Relaxed structures from a DFT study of Zr(NMe2)4 adsorbed on hydroxylated wurtzite ZnO(10-10), with 3.0 terminal OH, 3.0 bridging OH and 3.0 H2O per nm²

They can include metastable forms and reference structures, such as a clean host or a free molecule. Learned potentials proposed many of the starting structures, and made any amorphous part.

A slab (C8H56N4O80Zn64Zr), relaxed in r2SCAN+rVV10 with the first 88 atoms held:
213
Lattice="12.9027 0 0 0 10.3924 0 0 0 38" pbc="T T F"
H 1.854 4.167 5.003
H 8.318 4.17 5.008
H 1.847 9.373 5
H 8.319 9.37 5.009
H 6.069 4.037 5.57
H 12.515 4.037 5.569
H 6.075 9.238 5.571
H 12.517 9.236 5.568
O 1.286 4.003 5.761
O 5.088 4.026 5.765
O 7.744 4.007 5.762
O 11.533 4.026 5.764
O 1.282 9.206 5.76
O 5.092 9.226 5.764
O 7.747 9.205 5.763
O 11.533 9.224 5.76
H 4.942 3.122 6.176
H 11.389 3.121 6.174
H 4.946 8.321 6.171
H 11.388 8.32 6.169
H 1.544 2.453 6.562
H 7.999 2.456 6.565
H 1.546 7.647 6.561
H 8.002 7.651 6.565
O 4.84 1.925 7.349
O 11.291 1.925 7.347
Zn 1.596 5.087 7.326
Zn 8.048 5.091 7.327
O 4.841 7.121 7.347
O 11.292 7.121 7.347
Zn 1.595 10.286 7.326
Zn 8.048 10.287 7.33
Zn 4.858 0.016 7.388
Zn 11.307 0.016 7.384
O 1.598 1.899 7.387
O 8.049 1.902 7.389
Zn 4.857 5.213 7.388
Zn 11.308 5.212 7.388
O 1.599 7.095 7.386
O 8.051 7.097 7.39
Zn 3.285 2.573 8.286
Zn 6.37 2.577 8.334
Zn 9.738 2.574 8.288
Zn 12.822 2.575 8.333
O 3.223 4.545 8.29
O 9.675 4.546 8.292
Zn 3.287 7.769 8.285
Zn 6.372 7.772 8.333
Zn 9.739 7.77 8.288
Zn 12.823 7.772 8.332
O 3.223 9.742 8.289
O 9.676 9.742 8.292
O 0.008 4.541 8.365
O 6.46 4.542 8.366
O 0.007 9.737 8.365
O 6.46 9.737 8.367
O 3.217 1.942 10.145
O 9.669 1.943 10.146
O 3.217 7.139 10.144
O 9.669 7.139 10.147
O 0 1.941 10.18
O 6.451 1.942 10.181
Zn 0.002 5.164 10.217
Zn 3.221 5.161 10.169
Zn 6.453 5.164 10.218
Zn 9.673 5.161 10.171
O 0 7.138 10.18
O 6.451 7.138 10.181
Zn 0.001 10.359 10.217
Zn 3.221 10.357 10.169
Zn 6.452 10.36 10.218
Zn 9.673 10.357 10.171
Zn 1.617 2.58 11.08
Zn 4.825 2.575 11.082
Zn 8.068 2.58 11.08
Zn 11.278 2.576 11.082
O 1.624 4.546 11.136
O 4.824 4.545 11.131
O 8.075 4.546 11.136
O 11.277 4.545 11.132
Zn 1.617 7.777 11.079
Zn 4.826 7.771 11.081
Zn 8.068 7.777 11.08
Zn 11.279 7.772 11.082
O 1.623 9.742 11.136
O 4.824 9.74 11.131
O 8.075 9.743 11.136
O 11.276 9.74 11.132
O 8.05 7.157 12.948
Zn 8.073 0.001 12.984
O 1.597 1.968 12.957
O 4.84 1.967 12.961
O 8.05 1.97 12.956
O 11.294 1.961 12.959
Zn 1.602 5.186 12.989
Zn 4.835 5.192 12.978
Zn 8.064 5.19 12.987
Zn 11.294 5.18 12.991
O 1.599 7.154 12.951
O 4.84 7.16 12.953
O 11.299 7.152 12.954
Zn 1.595 10.39 12.985
Zn 4.838 10.386 12.978
Zn 11.297 10.379 12.985
Zn 3.213 2.576 13.885
Zn 6.45 2.574 13.917
Zn 9.672 2.585 13.887
Zn 12.897 2.581 13.928
O 0.004 4.558 13.941
O 3.228 4.552 13.915
O 6.443 4.553 13.926
O 9.669 4.557 13.91
Zn 3.214 7.791 13.872
Zn 6.45 7.797 13.896
Zn 9.674 7.776 13.876
Zn 12.901 7.763 13.931
O 0.002 9.744 13.926
O 3.216 9.763 13.888
O 6.457 9.772 13.911
O 9.677 9.75 13.897
O 3.216 1.965 15.742
O 9.653 1.955 15.73
Zn 3.194 5.236 15.725
Zn 6.471 5.23 15.742
O 3.212 7.173 15.716
O 9.666 7.151 15.715
Zn 3.281 10.374 15.734
Zn 9.763 10.382 15.745
O 12.898 1.943 15.796
O 6.442 1.988 15.81
Zn 9.757 5.189 15.766
Zn 12.829 5.182 15.815
O 6.457 7.172 15.761
O 12.9 7.153 15.805
Zn 6.403 10.391 15.769
Zn 12.832 10.361 15.789
Zn 4.814 2.527 16.746
Zn 11.266 2.616 16.709
O 1.618 4.48 16.702
O 4.832 4.529 16.714
O 8.06 4.519 16.708
O 11.279 4.52 16.74
Zn 4.838 7.82 16.719
Zn 11.264 7.806 16.727
O 1.622 9.694 16.69
O 4.839 9.74 16.684
O 8.075 9.71 16.666
O 11.283 9.72 16.734
Zn 1.606 2.491 16.784
Zn 8.082 2.523 16.792
Zn 1.615 7.702 16.813
Zn 8.081 7.705 16.767
H 1.662 5.067 17.533
H 4.822 5.09 17.535
H 8.107 5.131 17.518
H 1.667 10.259 17.513
H 8.122 10.263 17.493
H 4.711 0.428 17.858
H 11.186 0.517 17.912
H 11.149 5.755 17.994
O 1.855 6.467 18.237
O 4.571 1.317 18.325
O 1.913 1.364 18.319
O 8.377 1.396 18.322
O 11.041 1.421 18.323
H 3.619 6.601 18.273
O 8.315 6.555 18.281
O 4.601 6.729 18.306
O 10.941 6.659 18.347
H 3.589 1.337 18.524
H 10.062 1.431 18.524
H 9.941 6.635 18.488
H 6.183 3.443 18.883
H 6.021 9.017 18.933
H 3.482 3.585 19.023
H 7.7 6.786 19.023
H 1.347 1.51 19.083
H 7.807 1.541 19.082
H 2.018 6.758 19.161
H 3.564 8.998 19.154
H 7.737 9.192 19.351
H 1.866 9.072 19.652
C 6.742 8.949 19.755
C 6.123 3.74 19.952
C 2.893 8.887 20.012
C 3.707 3.82 20.081
H 7.031 4.312 20.172
N 4.954 4.518 20.246
H 2.874 4.435 20.443
N 6.733 7.628 20.357
H 6.157 2.803 20.532
H 6.498 9.748 20.476
H 3.683 2.866 20.631
Zr 4.91 6.555 20.574
N 3.021 7.569 20.61
H 3.121 9.702 20.722
H 8.776 7.673 20.911
H 1.038 7.495 21.353
C 7.782 7.541 21.365
C 2.079 7.427 21.708
H 7.762 6.569 21.859
H 7.673 8.314 22.14
H 2.205 6.461 22.2
H 2.209 8.209 22.472
N 5.029 6.356 22.638
H 4.958 8.46 22.728
H 5.107 4.292 22.929
C 5.022 7.59 23.395
C 5.106 5.213 23.514
H 5.935 7.708 24
H 6.02 5.231 24.13
H 4.167 7.647 24.087
H 4.257 5.175 24.216

A slab (C8H56N4O80Zn64Zr), relaxed in r2SCAN+rVV10 with the first 88 atoms held:
213
Lattice="12.9027 0 0 0 10.3924 0 0 0 38" pbc="T T F"
H 1.854 4.167 5.003
H 8.318 4.17 5.008
H 1.847 9.373 5
H 8.319 9.37 5.009
H 6.069 4.037 5.57
H 12.515 4.037 5.569
H 6.075 9.238 5.571
H 12.517 9.236 5.568
O 1.286 4.003 5.761
O 5.088 4.026 5.765
O 7.744 4.007 5.762
O 11.533 4.026 5.764
O 1.282 9.206 5.76
O 5.092 9.226 5.764
O 7.747 9.205 5.763
O 11.533 9.224 5.76
H 4.942 3.122 6.176
H 11.389 3.121 6.174
H 4.946 8.321 6.171
H 11.388 8.32 6.169
H 1.544 2.453 6.562
H 7.999 2.456 6.565
H 1.546 7.647 6.561
H 8.002 7.651 6.565
O 4.84 1.925 7.349
O 11.291 1.925 7.347
Zn 1.596 5.087 7.326
Zn 8.048 5.091 7.327
O 4.841 7.121 7.347
O 11.292 7.121 7.347
Zn 1.595 10.286 7.326
Zn 8.048 10.287 7.33
Zn 4.858 0.016 7.388
Zn 11.307 0.016 7.384
O 1.598 1.899 7.387
O 8.049 1.902 7.389
Zn 4.857 5.213 7.388
Zn 11.308 5.212 7.388
O 1.599 7.095 7.386
O 8.051 7.097 7.39
Zn 3.285 2.573 8.286
Zn 6.37 2.577 8.334
Zn 9.738 2.574 8.288
Zn 12.822 2.575 8.333
O 3.223 4.545 8.29
O 9.675 4.546 8.292
Zn 3.287 7.769 8.285
Zn 6.372 7.772 8.333
Zn 9.739 7.77 8.288
Zn 12.823 7.772 8.332
O 3.223 9.742 8.289
O 9.676 9.742 8.292
O 0.008 4.541 8.365
O 6.46 4.542 8.366
O 0.007 9.737 8.365
O 6.46 9.737 8.367
O 3.217 1.942 10.145
O 9.669 1.943 10.146
O 3.217 7.139 10.144
O 9.669 7.139 10.147
O 0 1.941 10.18
O 6.451 1.942 10.181
Zn 0.002 5.164 10.217
Zn 3.221 5.161 10.169
Zn 6.453 5.164 10.218
Zn 9.673 5.161 10.171
O 0 7.138 10.18
O 6.451 7.138 10.181
Zn 0.001 10.359 10.217
Zn 3.221 10.357 10.169
Zn 6.452 10.36 10.218
Zn 9.673 10.357 10.171
Zn 1.617 2.58 11.08
Zn 4.825 2.575 11.082
Zn 8.068 2.58 11.08
Zn 11.278 2.576 11.082
O 1.624 4.546 11.136
O 4.824 4.545 11.131
O 8.075 4.546 11.136
O 11.277 4.545 11.132
Zn 1.617 7.777 11.079
Zn 4.826 7.771 11.081
Zn 8.068 7.777 11.08
Zn 11.279 7.772 11.082
O 1.623 9.742 11.136
O 4.824 9.74 11.131
O 8.075 9.743 11.136
O 11.276 9.74 11.132
O 8.057 7.155 12.942
O 11.294 7.151 12.949
O 1.604 1.963 12.957
O 4.832 1.962 12.957
O 8.05 1.963 12.951
O 11.3 1.958 12.956
Zn 1.611 5.183 13.003
Zn 4.822 5.182 12.991
Zn 8.058 5.188 12.986
Zn 11.308 5.178 12.991
O 1.607 7.156 12.956
O 4.835 7.155 12.952
Zn 1.612 10.384 12.992
Zn 4.831 10.383 12.979
Zn 8.061 10.39 12.984
Zn 11.299 10.379 12.982
Zn 0.002 2.591 13.917
Zn 3.215 2.612 13.881
Zn 6.445 2.576 13.905
Zn 9.673 2.581 13.868
O 6.447 4.55 13.912
O 9.674 4.551 13.889
Zn 3.22 7.757 13.9
Zn 6.452 7.788 13.874
Zn 9.674 7.779 13.863
Zn 12.898 7.762 13.909
O 0.004 9.745 13.923
O 3.225 9.736 13.905
O 6.45 9.766 13.92
O 9.673 9.751 13.894
O 0.004 4.564 13.95
O 3.223 4.582 13.951
Zn 3.321 0.02 15.731
O 3.228 1.974 15.726
O 9.662 1.957 15.718
Zn 9.763 5.187 15.726
O 6.462 7.162 15.732
O 9.665 7.152 15.709
Zn 9.748 10.384 15.737
Zn 6.388 -0.001 15.776
O 6.446 1.971 15.79
O 12.892 1.959 15.791
Zn 6.371 5.192 15.755
O 3.226 7.161 15.774
O 12.893 7.155 15.783
Zn 12.819 10.39 15.775
Zn 0.019 5.152 15.858
Zn 3.201 5.163 15.856
Zn 8.076 2.521 16.745
Zn 1.619 2.598 16.725
Zn 11.268 2.641 16.68
Zn 4.821 2.653 16.687
O 8.066 4.521 16.662
O 11.281 4.548 16.734
Zn 8.068 7.689 16.727
Zn 1.611 7.788 16.692
Zn 4.851 7.842 16.66
Zn 11.262 7.81 16.685
O 8.066 9.704 16.683
O 11.271 9.73 16.726
O 1.632 9.757 16.653
O 4.841 9.752 16.747
O 1.615 4.537 16.814
O 4.838 4.565 16.766
H 8.118 5.094 17.476
H 1.695 10.329 17.469
H 8.118 10.251 17.509
H 4.961 5.697 17.839
H 11.161 0.545 17.887
H 4.757 0.553 17.891
H 11.131 5.7 17.858
H 1.537 5.85 17.891
O 5.131 6.619 18.25
O 1.951 1.426 18.276
O 4.599 1.449 18.328
O 8.375 1.444 18.322
O 11.024 1.446 18.312
O 8.337 6.612 18.304
O 10.996 6.596 18.311
O 1.576 6.737 18.344
H 3.611 1.447 18.484
H 10.04 1.468 18.501
H 10.021 6.619 18.516
H 12.662 8.486 18.635
H 2.069 4.386 18.867
H 7.616 6.697 18.934
H 1.311 1.461 18.992
H 7.793 1.612 19.067
H 4.563 6.766 19.053
H 0.069 10.156 19.139
C 12.792 9.133 19.499
H 12.719 4.767 19.596
H 3.686 9.279 19.642
H 0.308 3.073 19.703
H 5.382 8.793 19.781
N 1.893 4.503 19.872
H 11.834 9.153 20.043
C 0.499 4.076 20.098
H 3.869 3.921 20.287
N 0.971 8.652 20.312
C 4.41 8.79 20.296
H 2.698 2.603 20.403
Zr 1.976 6.865 20.404
C 2.855 3.668 20.604
N 3.982 7.428 20.61
H 5.926 6.707 21.027
H 1.531 0.126 21.127
H 0.293 4.086 21.167
H 4.516 9.398 21.205
C 4.933 6.774 21.494
C 1.21 9.514 21.452
H 2.754 3.845 21.675
H 4.617 5.754 21.727
H 12.178 6.966 21.674
H 2.001 9.114 22.095
H 0.309 9.637 22.071
N 1.192 6.329 22.264
H 5.05 7.316 22.442
C 12.678 6.49 22.522
H 12.174 5.526 22.706
H 2.928 5.632 23.229
C 1.849 5.706 23.387
H 12.502 7.115 23.411
H 1.469 4.688 23.59
H 1.697 6.286 24.311

A slab (C8H56N4O80Zn64Zr), relaxed in r2SCAN+rVV10 with the first 88 atoms held:
213
Lattice="12.9027 0 0 0 10.3924 0 0 0 38" pbc="T T F"
H 1.854 4.167 5.003
H 8.318 4.17 5.008
H 1.847 9.373 5
H 8.319 9.37 5.009
H 6.069 4.037 5.57
H 12.515 4.037 5.569
H 6.075 9.238 5.571
H 12.517 9.236 5.568
O 1.286 4.003 5.761
O 5.088 4.026 5.765
O 7.744 4.007 5.762
O 11.533 4.026 5.764
O 1.282 9.206 5.76
O 5.092 9.226 5.764
O 7.747 9.205 5.763
O 11.533 9.224 5.76
H 4.942 3.122 6.176
H 11.389 3.121 6.174
H 4.946 8.321 6.171
H 11.388 8.32 6.169
H 1.544 2.453 6.562
H 7.999 2.456 6.565
H 1.546 7.647 6.561
H 8.002 7.651 6.565
O 4.84 1.925 7.349
O 11.291 1.925 7.347
Zn 1.596 5.087 7.326
Zn 8.048 5.091 7.327
O 4.841 7.121 7.347
O 11.292 7.121 7.347
Zn 1.595 10.286 7.326
Zn 8.048 10.287 7.33
Zn 4.858 0.016 7.388
Zn 11.307 0.016 7.384
O 1.598 1.899 7.387
O 8.049 1.902 7.389
Zn 4.857 5.213 7.388
Zn 11.308 5.212 7.388
O 1.599 7.095 7.386
O 8.051 7.097 7.39
Zn 3.285 2.573 8.286
Zn 6.37 2.577 8.334
Zn 9.738 2.574 8.288
Zn 12.822 2.575 8.333
O 3.223 4.545 8.29
O 9.675 4.546 8.292
Zn 3.287 7.769 8.285
Zn 6.372 7.772 8.333
Zn 9.739 7.77 8.288
Zn 12.823 7.772 8.332
O 3.223 9.742 8.289
O 9.676 9.742 8.292
O 0.008 4.541 8.365
O 6.46 4.542 8.366
O 0.007 9.737 8.365
O 6.46 9.737 8.367
O 3.217 1.942 10.145
O 9.669 1.943 10.146
O 3.217 7.139 10.144
O 9.669 7.139 10.147
O 0 1.941 10.18
O 6.451 1.942 10.181
Zn 0.002 5.164 10.217
Zn 3.221 5.161 10.169
Zn 6.453 5.164 10.218
Zn 9.673 5.161 10.171
O 0 7.138 10.18
O 6.451 7.138 10.181
Zn 0.001 10.359 10.217
Zn 3.221 10.357 10.169
Zn 6.452 10.36 10.218
Zn 9.673 10.357 10.171
Zn 1.617 2.58 11.08
Zn 4.825 2.575 11.082
Zn 8.068 2.58 11.08
Zn 11.278 2.576 11.082
O 1.624 4.546 11.136
O 4.824 4.545 11.131
O 8.075 4.546 11.136
O 11.277 4.545 11.132
Zn 1.617 7.777 11.079
Zn 4.826 7.771 11.081
Zn 8.068 7.777 11.08
Zn 11.279 7.772 11.082
O 1.623 9.742 11.136
O 4.824 9.74 11.131
O 8.075 9.743 11.136
O 11.276 9.74 11.132
O 4.844 1.955 12.948
O 8.055 1.964 12.948
O 11.289 1.956 12.947
O 1.604 1.96 12.952
Zn 1.615 5.199 12.984
Zn 4.839 5.204 12.975
Zn 8.065 5.201 12.977
Zn 11.288 5.205 12.97
O 1.607 7.166 12.976
O 4.801 7.174 12.987
O 8.046 7.169 12.954
O 11.316 7.174 12.976
Zn 1.617 10.377 12.995
Zn 4.831 10.373 12.982
Zn 8.059 10.391 12.985
Zn 11.292 10.377 12.98
Zn 3.225 2.609 13.856
Zn 6.451 2.578 13.899
Zn 9.672 2.585 13.869
Zn 12.896 2.589 13.892
O 3.231 4.583 13.905
O 6.458 4.556 13.893
O 9.675 4.559 13.885
O 12.896 4.567 13.895
Zn 6.433 7.793 13.9
Zn 9.673 7.792 13.868
O 3.228 9.719 13.898
O 12.9 9.745 13.905
O 6.453 9.767 13.924
O 9.669 9.761 13.904
Zn 0.025 7.773 13.981
Zn 3.184 7.751 14.001
Zn 9.746 0.012 15.745
O 3.257 1.938 15.681
O 9.666 1.977 15.722
Zn 6.415 5.21 15.729
Zn 9.751 5.194 15.72
Zn 12.851 5.235 15.734
O 9.661 7.159 15.715
Zn 3.326 10.364 15.732
O 12.859 1.942 15.751
O 6.466 1.968 15.777
Zn 3.287 5.225 15.762
O 6.428 7.179 15.772
Zn 6.389 10.388 15.783
Zn 12.813 10.358 15.76
O 0.055 7.201 15.889
O 3.126 7.184 15.92
O 1.627 4.422 16.515
Zn 1.62 2.457 16.641
Zn 4.828 2.649 16.647
O 1.622 9.795 16.613
Zn 11.278 2.652 16.685
O 8.076 4.528 16.671
O 4.862 4.557 16.676
O 11.301 4.568 16.709
Zn 8.06 7.706 16.737
Zn 11.262 7.828 16.695
O 8.073 9.715 16.692
O 11.264 9.739 16.736
Zn 8.077 2.522 16.755
Zn 4.813 7.835 16.758
O 4.853 9.746 16.756
Zn 1.597 7.718 17.144
H 1.493 4.884 17.406
H 1.669 10.371 17.414
H 8.117 5.102 17.486
H 8.123 10.261 17.519
H 4.978 5.651 17.758
H 11.066 5.692 17.808
H 4.753 0.59 17.9
H 11.176 0.556 17.889
O 1.956 1.543 18.296
O 4.613 1.499 18.304
O 8.391 1.452 18.328
O 11.047 1.459 18.311
O 4.995 6.529 18.287
O 8.336 6.617 18.308
O 10.965 6.582 18.291
O 1.023 5.896 18.427
H 3.629 1.534 18.488
H 10.066 1.481 18.511
H 0.069 5.741 18.461
H 9.989 6.624 18.515
H 3.137 9.847 18.745
H 0.271 9.872 18.723
H 1.347 1.694 19.023
H 4.326 6.357 19.016
H 7.665 6.726 18.987
H 7.817 1.619 19.08
H 2.876 3.932 19.102
N 1.707 8.316 19.157
H 12.503 8.332 19.247
H 4.616 3.968 19.4
C 0.439 9.024 19.395
C 2.876 9.125 19.517
H 0.467 3.675 19.699
H 11.653 4.108 19.729
H 3.749 8.478 19.658
C 3.634 4.142 19.861
C 12.561 4.019 20.352
N 3.515 5.508 20.355
Zr 1.624 6.451 20.429
H 0.371 9.411 20.417
H 2.723 9.68 20.448
H 3.52 3.4 20.666
H 5.561 5.673 20.863
N 0.007 5.265 21.002
H 12.364 3.22 21.084
C 4.569 5.783 21.325
H 10.898 5.833 21.332
H 4.484 6.802 21.706
C 11.842 5.689 21.884
N 1.711 7.615 22.148
H 1.329 9.682 22.066
H 4.53 5.092 22.179
H 12.093 6.636 22.366
H 11.644 4.946 22.672
H 2.099 5.604 22.73
C 1.525 8.892 22.788
C 1.976 6.606 23.168
H 2.416 9.187 23.363
H 0.682 8.871 23.497
H 2.897 6.826 23.727
H 1.149 6.525 23.888

A slab (C8H56N4O80Zn64Zr), relaxed in r2SCAN+rVV10 with the first 88 atoms held:
213
Lattice="12.9027 0 0 0 10.3924 0 0 0 38" pbc="T T F"
H 1.854 4.167 5.003
H 8.318 4.17 5.008
H 1.847 9.373 5
H 8.319 9.37 5.009
H 6.069 4.037 5.57
H 12.515 4.037 5.569
H 6.075 9.238 5.571
H 12.517 9.236 5.568
O 1.286 4.003 5.761
O 5.088 4.026 5.765
O 7.744 4.007 5.762
O 11.533 4.026 5.764
O 1.282 9.206 5.76
O 5.092 9.226 5.764
O 7.747 9.205 5.763
O 11.533 9.224 5.76
H 4.942 3.122 6.176
H 11.389 3.121 6.174
H 4.946 8.321 6.171
H 11.388 8.32 6.169
H 1.544 2.453 6.562
H 7.999 2.456 6.565
H 1.546 7.647 6.561
H 8.002 7.651 6.565
O 4.84 1.925 7.349
O 11.291 1.925 7.347
Zn 1.596 5.087 7.326
Zn 8.048 5.091 7.327
O 4.841 7.121 7.347
O 11.292 7.121 7.347
Zn 1.595 10.286 7.326
Zn 8.048 10.287 7.33
Zn 4.858 0.016 7.388
Zn 11.307 0.016 7.384
O 1.598 1.899 7.387
O 8.049 1.902 7.389
Zn 4.857 5.213 7.388
Zn 11.308 5.212 7.388
O 1.599 7.095 7.386
O 8.051 7.097 7.39
Zn 3.285 2.573 8.286
Zn 6.37 2.577 8.334
Zn 9.738 2.574 8.288
Zn 12.822 2.575 8.333
O 3.223 4.545 8.29
O 9.675 4.546 8.292
Zn 3.287 7.769 8.285
Zn 6.372 7.772 8.333
Zn 9.739 7.77 8.288
Zn 12.823 7.772 8.332
O 3.223 9.742 8.289
O 9.676 9.742 8.292
O 0.008 4.541 8.365
O 6.46 4.542 8.366
O 0.007 9.737 8.365
O 6.46 9.737 8.367
O 3.217 1.942 10.145
O 9.669 1.943 10.146
O 3.217 7.139 10.144
O 9.669 7.139 10.147
O 0 1.941 10.18
O 6.451 1.942 10.181
Zn 0.002 5.164 10.217
Zn 3.221 5.161 10.169
Zn 6.453 5.164 10.218
Zn 9.673 5.161 10.171
O 0 7.138 10.18
O 6.451 7.138 10.181
Zn 0.001 10.359 10.217
Zn 3.221 10.357 10.169
Zn 6.452 10.36 10.218
Zn 9.673 10.357 10.171
Zn 1.617 2.58 11.08
Zn 4.825 2.575 11.082
Zn 8.068 2.58 11.08
Zn 11.278 2.576 11.082
O 1.624 4.546 11.136
O 4.824 4.545 11.131
O 8.075 4.546 11.136
O 11.277 4.545 11.132
Zn 1.617 7.777 11.079
Zn 4.826 7.771 11.081
Zn 8.068 7.777 11.08
Zn 11.279 7.772 11.082
O 1.623 9.742 11.136
O 4.824 9.74 11.131
O 8.075 9.743 11.136
O 11.276 9.74 11.132
O 8.05 7.152 12.934
Zn 8.057 0.001 12.984
O 1.609 1.963 12.955
O 4.831 1.963 12.96
O 8.047 1.966 12.951
O 11.295 1.958 12.955
Zn 1.626 5.194 12.99
Zn 4.835 5.178 12.994
Zn 8.046 5.185 12.99
Zn 11.29 5.187 12.978
O 1.624 7.163 12.966
O 4.818 7.152 12.961
O 11.301 7.158 12.955
Zn 1.621 10.384 12.989
Zn 4.827 10.381 12.984
Zn 11.291 10.38 12.981
Zn 0.001 2.576 13.903
Zn 3.219 2.605 13.891
Zn 6.445 2.58 13.919
Zn 9.666 2.58 13.871
O 0.008 4.553 13.908
O 6.448 4.553 13.93
O 9.673 4.551 13.885
Zn 0.011 7.781 13.895
Zn 6.444 7.781 13.884
Zn 9.658 7.784 13.85
O 3.219 9.728 13.911
O 0.006 9.757 13.92
O 6.45 9.759 13.906
O 9.671 9.756 13.898
O 3.217 4.581 13.957
Zn 3.229 7.753 13.956
Zn 9.734 0.003 15.743
O 3.205 1.943 15.727
O 9.662 1.966 15.723
Zn 9.725 5.186 15.723
Zn 12.822 5.186 15.746
O 9.656 7.148 15.689
O 6.469 7.167 15.726
Zn 3.302 10.368 15.747
Zn 12.829 0.001 15.771
O 6.459 1.943 15.785
O 12.889 1.973 15.787
Zn 3.342 5.21 15.825
Zn 6.37 5.209 15.799
O 0.004 7.154 15.775
Zn 6.393 10.363 15.77
O 3.216 7.174 15.857
Zn 11.244 7.848 16.611
Zn 1.621 2.474 16.748
Zn 4.828 2.613 16.691
Zn 11.259 2.635 16.702
O 1.602 4.505 16.706
O 4.854 4.504 16.739
O 8.072 4.516 16.689
O 11.276 4.551 16.71
O 1.605 9.722 16.701
O 4.838 9.746 16.722
O 8.075 9.693 16.686
O 11.28 9.747 16.717
Zn 8.066 2.514 16.761
Zn 1.602 7.716 16.78
Zn 8.056 7.67 16.752
Zn 4.902 7.825 16.838
H 8.15 5.087 17.504
H 8.118 10.238 17.513
H 1.644 10.3 17.513
H 1.55 4.927 17.579
H 4.74 0.501 17.846
H 11.164 5.719 17.793
H 11.176 0.534 17.893
H 5.198 5.941 18.168
O 11.087 6.633 18.236
O 1.9 1.413 18.337
O 4.606 1.4 18.301
O 8.394 1.434 18.326
O 11.037 1.434 18.317
O 8.444 6.616 18.316
O 5.249 6.872 18.44
H 3.635 1.416 18.512
H 10.052 1.452 18.51
H 10.124 6.678 18.514
H 0.158 6.752 18.484
O 1.128 6.856 18.534
H 7.715 6.708 18.941
H 2.785 9.092 18.96
H 1.292 1.574 19.065
H 7.826 1.599 19.083
H 11.856 3.958 19.186
H 3.681 5.02 19.236
H 0.671 3.722 19.575
H 4.126 7.255 19.623
H 3.429 3.342 19.739
H 4.241 9.605 19.826
C 3.291 9.068 19.927
C 12.592 3.955 20.007
C 3.65 4.356 20.107
N 3.498 7.679 20.35
H 4.671 4.336 20.522
H 0.114 8.88 20.463
H 10.534 5.51 20.595
Zr 1.456 6.391 20.617
H 12.316 3.119 20.67
N 12.63 5.219 20.71
H 2.671 9.598 20.654
N 2.661 4.795 21.065
C 11.353 5.482 21.331
H 5.206 8.195 21.507
C 4.258 7.652 21.607
C 0.09 8.842 21.561
H 2.207 2.843 21.732
H 11.369 6.441 21.852
H 4.465 6.619 21.884
H 11.934 8.815 21.859
H 0.51 9.792 21.924
C 2.453 3.842 22.128
H 11.094 4.7 22.063
N 0.824 7.695 22.053
H 3.671 8.116 22.403
H 3.348 3.727 22.758
H 1.626 4.158 22.769
C 0.772 7.564 23.487
H 1.316 6.673 23.81
H 12.64 7.478 23.853
H 1.224 8.431 23.993
